Relaxed structures: Im-3m Cr(100) on P4/nmm PbClF(001)

2 cells of Cr(100) on 1 of PbClF(001), with [01-1] along [100]; the film is strained by −2.1% and −2.1% in the plane and +2.2% along its normal. The learned potential PET-MAD placed the film on the substrate, for up to three pairs of terminations. DFT then relaxed up to 6 Å on each side of the interface, with the rest of the substrate held and the rest of the film rigid, and the same atoms of each slab alone.

The interface (Cl6Cr16F6Pb6), relaxed in r2SCAN+rVV10:
34
Lattice="4.0876 0 0 0 4.0876 0 0 0 46.08" pbc="T T F"
Cl 2.05 0.005 6.988
Pb 4.081 2.035 8.074
F 0.001 0.006 9.57
F 2.046 2.047 9.566
Pb 2.044 0.002 11.052
Cl 0 2.044 12.119
Cl 2.044 0 14.26
Pb 0 2.044 15.305
F 0 0 16.787
F 2.044 2.044 16.787
Pb 2.044 0 18.268
Cl 0 2.044 19.313
Cl 2.044 0 21.454
Pb 0 2.046 22.485
F 0.001 0.003 23.994
F 2.046 2.047 23.995
Pb 2.045 0.004 25.41
Cl 0.004 2.05 26.554
Cr 1.004 1.059 28.659
Cr 3.099 3.052 28.659
Cr 3.065 1.025 30.145
Cr 1.039 3.088 30.144
Cr 1.03 1.036 31.636
Cr 3.075 3.078 31.636
Cr 3.074 1.035 33.121
Cr 1.031 3.08 33.12
Cr 1.031 1.036 34.597
Cr 3.075 3.08 34.597
Cr 3.075 1.036 36.106
Cr 1.031 3.08 36.106
Cr 1.031 1.036 37.614
Cr 3.075 3.08 37.614
Cr 3.075 1.036 39.123
Cr 1.031 3.08 39.123

The strained slab of Im-3m Cr(100) alone (Cr16), relaxed in r2SCAN+rVV10:
16
Lattice="4.0876 0 0 0 4.0876 0 0 0 24" pbc="T T F"
Cr 1.043 1.054 6.785
Cr 3.087 3.098 6.785
Cr 3.087 1.054 8.271
Cr 1.043 3.098 8.271
Cr 1.043 1.054 9.776
Cr 3.087 3.098 9.776
Cr 3.087 1.054 11.267
Cr 1.043 3.098 11.267
Cr 1.043 1.054 12.754
Cr 3.087 3.098 12.754
Cr 3.087 1.054 14.263
Cr 1.043 3.098 14.263
Cr 1.043 1.054 15.771
Cr 3.087 3.098 15.771
Cr 3.087 1.054 17.28
Cr 1.043 3.098 17.28
